Relaxed structures from a DFT study of Al on Si's site in SiO2 (P3221)

They can include metastable forms and reference structures, such as a clean host or a free molecule. Learned potentials proposed many of the starting structures, and made any amorphous part.

A periodic cell (AlO96Si47, net moment 1 μB), relaxed in HSE06:
144
Lattice="-12.2981 4.2602 0 -2.4596 -12.7805 0 7.3788 4.2602 10.8321" pbc="T T T"
Si -6.068 -10.537 0.007
Si -8.485 -6.274 0.026
Si -10.994 -2.005 0.014
Si -6.082 -1.999 0.007
Si -8.539 2.229 0.025
Al -13.384 -6.092 0.079
O -11.786 -5.982 0.624
O -7.007 -6.012 0.611
O -2.15 -6.02 0.605
O -12.002 2.491 0.621
O -4.621 -10.317 0.664
O -4.627 -1.776 0.655
O -9.547 -1.743 0.666
O -7.092 2.496 0.661
O -2.156 -11.069 1.207
O -9.4 -6.793 1.246
O -4.578 -6.751 1.178
O -12 -2.507 1.167
O -7.089 -2.492 1.165
O -2.166 -2.493 1.163
O -9.557 1.733 1.165
O -4.63 1.751 1.154
Si -3.61 -10.82 1.821
Si -10.893 -6.529 1.815
Si -6.042 -6.512 1.803
Si -1.168 -6.525 1.781
Si -3.622 -2.266 1.816
Si -8.539 -2.248 1.819
Si -11.014 2.004 1.8
Si -6.071 2.005 1.813
O -11.478 -7.909 2.425
O -6.575 -7.889 2.443
O -1.693 -7.911 2.414
O -9.049 -3.629 2.465
O -4.126 -3.645 2.475
O 0.749 -3.623 2.453
O -6.595 0.63 2.461
O -1.697 0.596 2.479
O -1.106 -5.409 2.947
O 1.367 -1.116 2.933
O -3.545 -9.682 2.973
O -10.844 -5.459 3.03
O -5.997 -5.397 2.969
O -3.566 -1.153 2.98
O -8.466 -1.126 2.975
O -5.986 3.13 2.961
Si -7.509 -8.51 3.602
Si -2.608 -8.531 3.591
Si -9.954 -4.273 3.635
Si -5.067 -4.264 3.629
Si -0.171 -4.275 3.604
Si -7.53 0.012 3.619
Si -2.631 -0.019 3.634
Si -9.988 4.286 3.568
O -3.535 -7.382 4.235
O 1.378 1.168 4.213
O -8.443 -7.375 4.255
O -10.92 -3.152 4.269
O -1.106 -3.15 4.277
O -5.998 -3.126 4.284
O -3.561 1.123 4.278
O -8.457 1.157 4.263
O 0.776 -4.906 4.744
O -1.666 -9.126 4.757
O -8.995 -4.857 4.796
O -4.149 -4.898 4.797
O -1.71 -0.653 4.798
O -6.596 -0.619 4.77
O -4.111 3.643 4.756
O -9.091 3.658 4.75
Si -8.523 -6.263 5.417
Si -3.613 -6.285 5.411
Si 1.303 -6.274 5.406
Si -6.085 -1.991 5.428
Si -1.175 -2.03 5.433
Si -8.546 2.297 5.401
Si -3.627 2.258 5.421
Si 1.304 2.265 5.391
O -9.54 -1.762 6.043
O -7.092 2.602 6.021
O -7.068 -6.052 6.074
O -2.168 -6.031 6.072
O 0.275 -1.78 6.08
O -4.629 -1.742 6.074
O -2.181 2.478 6.088
O 2.752 2.494 6.054
O 0.291 1.761 6.541
O -4.611 -6.813 6.568
O 0.302 -6.753 6.576
O -7.082 -2.471 6.601
O -2.185 -2.537 6.593
O 2.756 -2.468 6.565
O -4.658 1.787 6.565
O -7.084 6.024 6.564
Si -6.068 -6.59 7.208
Si -1.148 -6.512 7.226
Si -8.55 -2.232 7.226
Si -3.622 -2.218 7.23
Si 1.308 -2.248 7.229
Si -6.122 2.04 7.181
Si -1.146 1.994 7.225
Si 3.76 2.005 7.211
O -6.721 0.663 7.736
O -1.657 -7.887 7.885
O 3.247 -7.881 7.87
O -4.202 -3.572 7.916
O 0.81 -3.631 7.883
O -1.632 0.617 7.902
O 3.247 0.633 7.876
O -4.142 4.828 7.864
O -5.974 -5.475 8.381
O -1.076 -5.381 8.373
O 3.783 -5.369 8.376
O -3.525 -1.111 8.384
O 1.376 -1.121 8.379
O -6.035 3.106 8.39
O -1.061 3.125 8.373
O 3.837 3.132 8.362
Si 2.311 -8.517 9.018
Si -5.054 -4.347 9.02
Si -0.127 -4.259 9.035
Si 2.306 0.018 9.033
Si -7.576 0.065 8.973
Si -5.088 4.233 9.033
Si -0.136 4.262 9.032
Si -2.574 0.001 9.059
O -6.065 -3.161 9.632
O 3.773 -3.055 9.615
O 1.371 -7.393 9.676
O -1.065 -3.127 9.688
O -3.509 1.145 9.685
O 1.362 1.161 9.663
O -6.011 5.389 9.667
O -1.082 5.402 9.671
O -6.577 -0.473 10.082
O -4.158 -4.9 10.217
O 0.798 -4.896 10.19
O -1.659 -0.643 10.217
O 3.225 -0.584 10.214
O -4.153 3.626 10.195
O 0.783 3.65 10.205
O 5.707 3.627 10.168
Si 3.759 -1.98 10.815
Si 6.212 2.249 10.825

A periodic cell (AlO96Si47, charge +1, net moment 2 μB), relaxed in HSE06:
144
Lattice="-12.2981 4.2602 0 -2.4596 -12.7805 0 7.3788 4.2602 10.8321" pbc="T T T"
Al -13.47 -6.286 0.001
Si -3.644 -6.223 0.033
Si -11.008 -2.029 0.007
Si -1.171 -2.004 0.006
O -4.636 -10.244 0.644
O -2.165 -6.034 0.622
O -4.625 -1.775 0.649
O -12.013 2.509 0.644
O -7.083 2.479 0.649
O -7.076 -6.016 0.673
O -11.856 -5.91 0.723
O -9.564 -1.778 0.665
O -9.51 -6.836 1.115
O -12.024 -2.554 1.149
O -4.622 -6.717 1.204
O -7.09 -2.495 1.154
O -2.17 -2.507 1.167
O -9.551 1.771 1.151
O -4.621 1.767 1.163
O -2.199 -10.887 1.274
Si -6.081 -6.504 1.849
Si -1.173 -6.535 1.798
Si -8.534 -2.252 1.81
Si -3.625 -2.268 1.813
Si -11.007 1.996 1.793
Si -6.076 1.996 1.81
Si -3.684 -10.726 1.856
Si -10.863 -6.589 1.908
O -1.719 -7.922 2.417
O -11.521 0.613 2.433
O -1.736 0.653 2.445
O -11.515 -7.928 2.451
O -6.592 -7.892 2.476
O -4.146 -3.65 2.457
O -9.044 -3.639 2.463
O -6.583 0.62 2.469
O -3.658 -9.611 3.021
O -10.855 -5.439 3.01
O -6.028 -5.385 3.004
O -1.086 -5.417 2.952
O -3.554 -1.156 2.979
O -8.455 -1.14 2.974
O 1.358 -1.143 2.956
O -6.013 3.131 2.957
Si -7.534 -8.526 3.621
Si -2.649 -8.504 3.612
Si -0.153 -4.27 3.594
Si -9.945 -4.239 3.645
Si -5.077 -4.246 3.632
Si -7.521 0 3.622
Si -2.626 -0.007 3.615
Si -10.017 4.243 3.621
O -8.482 -7.379 4.248
O -3.532 -7.322 4.238
O -1.083 -3.13 4.243
O 1.375 1.154 4.236
O -10.933 -3.14 4.26
O -6.007 -3.095 4.264
O -8.465 1.14 4.261
O -3.566 1.113 4.288
O 0.783 -4.895 4.749
O -1.641 -0.616 4.737
O -1.7 -9.141 4.75
O -9.025 -4.876 4.796
O -4.154 -4.855 4.805
O -6.597 -0.606 4.798
O -9.079 3.635 4.777
O -4.16 3.623 4.788
Si -8.534 -6.277 5.43
Si 1.287 -6.267 5.411
Si -3.617 -6.238 5.425
Si -6.069 -1.988 5.432
Si -1.127 -1.994 5.387
Si -3.621 2.248 5.427
Si -8.536 2.262 5.412
Si 1.287 2.267 5.405
O -9.548 -1.779 6.047
O 0.339 -1.772 6.021
O -7.074 2.533 6.036
O 2.742 2.513 6.047
O -7.081 -6.062 6.073
O -2.164 -6.001 6.069
O -4.619 -1.758 6.091
O -2.172 2.493 6.074
O -4.614 -6.794 6.564
O 0.289 -6.761 6.572
O -7.082 -2.484 6.591
O -2.123 -2.456 6.563
O 2.793 -2.496 6.605
O -4.625 1.757 6.599
O 0.288 1.751 6.559
O -7.102 6.019 6.57
Si -6.06 -6.552 7.221
Si -1.164 -6.517 7.222
Si -8.55 -2.282 7.203
Si -3.58 -2.275 7.212
Si 1.313 -2.26 7.208
Si -1.158 1.991 7.223
Si 3.741 2.012 7.212
Si -6.076 2.053 7.199
O -4.033 -3.702 7.805
O 0.807 -3.65 7.843
O -6.667 0.663 7.825
O -1.686 -7.897 7.861
O 3.244 -7.905 7.876
O -1.677 0.607 7.868
O 3.218 0.632 7.852
O -4.125 4.861 7.888
O -5.961 -5.417 8.361
O -1.079 -5.399 8.38
O 3.793 -5.403 8.37
O -3.527 -1.183 8.411
O 1.363 -1.144 8.374
O -6.022 3.128 8.388
O -1.074 3.1 8.388
O 3.818 3.129 8.372
Si -7.666 0.084 8.921
Si 2.296 -8.524 9.031
Si -4.987 -4.29 8.964
Si -0.132 -4.263 9.003
Si -2.601 -0.016 9.028
Si 2.289 0.009 9.011
Si -5.071 4.257 9.043
Si -0.146 4.25 9.024
O -5.861 -3.085 9.56
O -1.048 -3.095 9.632
O 1.376 -7.372 9.672
O 3.744 -3.131 9.718
O -3.553 1.109 9.678
O 1.356 1.135 9.673
O -6.007 5.396 9.68
O -1.093 5.377 9.674
O -6.584 -0.446 10.105
O -4.094 -4.892 10.166
O 0.783 -4.873 10.179
O -1.678 -0.624 10.21
O 3.236 -0.614 10.167
O -4.159 3.608 10.201
O 0.796 3.64 10.182
O 5.687 3.632 10.188
Si 1.293 -6.254 10.831
Si -1.113 -2.002 10.802
Si 1.301 2.259 10.831
Si -1.152 6.501 10.826

A periodic cell (AlO96Si47, net moment 1 μB), relaxed in HSE06:
144
Lattice="-12.2981 4.2602 0 -2.4596 -12.7805 0 7.3788 4.2602 10.8321" pbc="T T T"
Si -6.048 -10.508 0.013
Al -13.556 -6.13 0.05
Si -1.172 -1.993 0.014
Si -8.503 2.221 0.003
O -11.863 -5.96 0.614
O -2.182 -6.033 0.598
O -12.005 2.499 0.636
O -4.6 -10.266 0.659
O -7.061 -6.008 0.658
O -9.584 -1.764 0.666
O -4.627 -1.785 0.651
O -7.055 2.447 0.657
O -9.473 -6.863 1.138
O -12.039 -2.559 1.137
O -7.102 -2.486 1.136
O -4.615 -6.75 1.159
O -2.166 -2.476 1.189
O -9.54 1.779 1.153
O -4.589 1.771 1.176
O -2.17 -10.995 1.345
Si -10.894 -6.588 1.811
Si -6.06 -6.518 1.819
Si -1.198 -6.541 1.77
Si -3.63 -2.266 1.823
Si -8.545 -2.243 1.799
Si -11 2 1.79
Si -6.043 1.985 1.821
Si -3.645 -10.763 1.873
O -11.523 -7.927 2.401
O -1.74 -7.903 2.441
O -11.507 0.611 2.425
O -6.585 -7.899 2.454
O -4.143 -3.651 2.464
O -9.039 -3.632 2.451
O -6.547 0.604 2.472
O -1.773 0.641 2.469
O -10.873 -5.431 2.92
O -1.094 -5.405 2.915
O -3.653 -9.633 3.038
O -5.999 -5.41 2.989
O -3.586 -1.163 2.998
O -8.454 -1.126 2.957
O 1.357 -1.145 2.955
O -5.99 3.12 2.968
Si -7.504 -8.533 3.618
Si -2.657 -8.516 3.624
Si -9.964 -4.267 3.6
Si -5.073 -4.26 3.631
Si -0.149 -4.281 3.573
Si -7.508 -0.002 3.616
Si -2.651 -0.018 3.637
Si -10.007 4.259 3.583
O -10.938 -3.166 4.24
O -1.064 -3.138 4.237
O -8.438 1.151 4.243
O 1.391 1.156 4.231
O -8.437 -7.393 4.273
O -3.551 -7.356 4.288
O -6.018 -3.127 4.274
O -3.59 1.089 4.327
O 0.784 -4.922 4.723
O -9.052 3.653 4.727
O -1.689 -9.141 4.757
O -9.044 -4.904 4.754
O -4.142 -4.865 4.799
O -6.595 -0.629 4.785
O -1.663 -0.639 4.752
O -4.108 3.622 4.769
Si -8.524 -6.272 5.428
Si 1.299 -6.29 5.389
Si -3.62 -6.241 5.446
Si -6.073 -2.005 5.434
Si -1.128 -2.013 5.391
Si -3.62 2.246 5.446
Si -8.514 2.288 5.384
Si 1.302 2.264 5.399
O -9.539 -1.797 6.021
O 0.325 -1.771 6.039
O 2.754 2.512 6.049
O -7.058 2.577 6.002
O -7.085 -6.008 6.096
O -2.162 -5.999 6.081
O -4.61 -1.778 6.065
O -2.162 2.47 6.086
O 0.296 -6.775 6.552
O -4.623 -6.74 6.608
O -7.077 -2.477 6.605
O -2.129 -2.504 6.552
O 2.79 -2.463 6.554
O 0.305 1.741 6.553
O -4.63 1.799 6.617
O -7.089 6.028 6.573
Si -1.144 -6.514 7.219
Si -3.58 -2.274 7.202
Si -8.546 -2.229 7.219
Si 1.335 -2.248 7.205
Si -1.137 1.976 7.227
Si 3.756 2.023 7.216
Si -6.107 2.054 7.199
Si -6.074 -6.493 7.257
O -4.055 -3.68 7.825
O 0.838 -3.64 7.846
O -6.696 0.688 7.791
O -1.675 -7.888 7.864
O 3.257 -7.868 7.887
O -1.637 0.596 7.889
O 3.239 0.649 7.871
O -4.137 4.917 7.916
O 3.778 -5.341 8.346
O -5.98 -5.358 8.404
O -1.034 -5.399 8.376
O -3.509 -1.165 8.37
O 1.386 -1.127 8.365
O -1.047 3.095 8.382
O -6.045 3.166 8.363
O 3.836 3.153 8.363
Si 2.313 -8.501 9.03
Si -4.96 -4.271 9.017
Si -0.093 -4.259 9.008
Si -2.592 -0.022 9.031
Si 2.299 0.024 9.023
Si -7.61 0.095 8.988
Si -0.13 4.248 9.023
Si -5.095 4.269 9.042
O -1.025 -3.103 9.632
O 3.715 -3.009 9.571
O 1.345 1.161 9.647
O 1.381 -7.366 9.682
O -5.774 -3.083 9.727
O -3.53 1.12 9.666
O -6.031 5.398 9.699
O -1.089 5.353 9.687
O -4.02 -4.917 10.149
O 0.812 -4.87 10.192
O -1.689 -0.645 10.219
O 3.206 -0.558 10.222
O -6.697 -0.43 10.17
O -4.177 3.606 10.189
O 5.695 3.641 10.187
O 0.818 3.655 10.184
Si -1.111 -2.02 10.815
Si 3.727 -1.97 10.802
Si -3.646 2.229 10.829
Si 1.302 2.262 10.824

A periodic cell (AlO96Si47, charge -1), relaxed in HSE06:
144
Lattice="-12.2981 4.2602 0 -2.4596 -12.7805 0 7.3788 4.2602 10.8321" pbc="T T T"
Si -6.048 -10.517 0.014
Si -8.506 -6.278 0.027
Al -13.417 -6.193 -0.001
O -11.823 -5.958 0.621
O -7.027 -6.014 0.616
O -2.166 -6.024 0.609
O -9.558 -1.778 0.649
O -12.006 2.485 0.644
O -7.083 2.507 0.63
O -4.611 -10.283 0.673
O -4.631 -1.772 0.653
O -7.091 -2.496 1.148
O -9.537 1.771 1.144
O -9.427 -6.779 1.246
O -4.596 -6.762 1.16
O -12.011 -2.52 1.155
O -2.17 -2.496 1.152
O -4.625 1.771 1.151
O -2.137 -11.024 1.278
Si -3.585 -10.784 1.832
Si -10.935 -6.508 1.795
Si -6.052 -6.518 1.796
Si -1.176 -6.534 1.776
Si -8.542 -2.258 1.804
Si -3.619 -2.264 1.809
Si -10.987 2.011 1.796
Si -6.078 2.017 1.789
O -11.482 -7.895 2.434
O -6.586 -7.889 2.446
O -1.702 -7.892 2.449
O -11.491 0.625 2.447
O -6.596 0.637 2.437
O -9.038 -3.635 2.465
O -4.126 -3.645 2.462
O -1.726 0.631 2.467
O -1.087 -5.391 2.919
O 1.382 -1.129 2.949
O -3.601 -9.653 3.007
O -10.853 -5.451 3.03
O -5.991 -5.402 2.961
O -3.559 -1.154 2.975
O -8.459 -1.127 2.951
O -6 3.133 2.951
Si -7.518 -8.517 3.602
Si -2.628 -8.529 3.605
Si -9.951 -4.277 3.632
Si -5.064 -4.265 3.62
Si -0.144 -4.27 3.583
Si -7.518 0.007 3.599
Si -2.628 -0.008 3.621
Si -9.978 4.283 3.573
O -1.068 -3.126 4.237
O 1.385 1.144 4.25
O -8.445 -7.384 4.268
O -3.535 -7.369 4.258
O -10.898 -3.144 4.272
O -6.002 -3.127 4.262
O -8.45 1.141 4.256
O -3.577 1.104 4.296
O 0.775 -4.908 4.744
O -6.571 -0.623 4.74
O -9.062 3.647 4.744
O -1.679 -9.14 4.764
O -8.988 -4.863 4.789
O -4.142 -4.888 4.786
O -1.684 -0.638 4.769
O -4.122 3.625 4.75
Si -8.512 -6.262 5.423
Si -3.613 -6.267 5.426
Si 1.308 -6.271 5.413
Si -6.073 -1.998 5.415
Si -1.155 -2.016 5.405
Si -3.63 2.25 5.426
Si -8.537 2.28 5.396
Si 1.298 2.259 5.404
O -7.085 2.558 6.031
O -7.059 -6.051 6.074
O -2.162 -6.013 6.074
O -4.62 -1.771 6.064
O 0.292 -1.766 6.062
O -9.548 -1.743 6.067
O -2.18 2.477 6.085
O 2.744 2.503 6.07
O -2.161 -2.533 6.549
O -4.609 -6.802 6.573
O 0.296 -6.764 6.567
O -7.097 -2.468 6.561
O 2.756 -2.48 6.553
O -4.647 1.787 6.584
O 0.288 1.756 6.559
O -7.083 6.038 6.568
Si -6.056 -6.553 7.233
Si -1.149 -6.512 7.225
Si -3.611 -2.298 7.213
Si -8.537 -2.222 7.236
Si 1.311 -2.245 7.217
Si -6.113 2.022 7.204
Si -1.156 1.987 7.23
Si 3.764 2.019 7.219
O -4.11 -3.696 7.821
O -6.678 0.649 7.793
O -1.669 -7.89 7.873
O 3.246 -7.873 7.865
O 0.797 -3.619 7.876
O -1.653 0.609 7.893
O 3.262 0.642 7.884
O -4.134 4.845 7.863
O -5.972 -5.452 8.39
O -1.055 -5.396 8.382
O 3.802 -5.36 8.381
O -3.507 -1.174 8.364
O 1.388 -1.114 8.365
O -6.038 3.126 8.379
O -1.068 3.118 8.379
O 3.839 3.147 8.368
Si 2.324 -8.505 9.023
Si -0.125 -4.257 9.036
Si -5.087 -4.241 9.007
Si -2.596 -0.038 9.039
Si 2.312 0.022 9.031
Si -7.559 0.057 9.027
Si -5.076 4.241 9.025
Si -0.146 4.266 9.027
O -6.018 -3.106 9.558
O 3.758 -3.026 9.579
O 1.388 -7.378 9.685
O -1.068 -3.134 9.694
O -3.532 1.11 9.668
O 1.364 1.166 9.651
O -5.997 5.388 9.675
O -1.085 5.4 9.668
O -4.129 -4.872 10.162
O 0.814 -4.881 10.187
O -1.661 -0.648 10.202
O 3.215 -0.576 10.225
O -6.644 -0.444 10.201
O -4.147 3.601 10.176
O 5.705 3.625 10.172
O 0.786 3.652 10.193
Si 3.75 -1.986 10.804
Si -3.628 2.223 10.826
Si 1.297 2.266 10.828
Si 6.222 2.254 10.827
Si -1.161 6.54 10.812
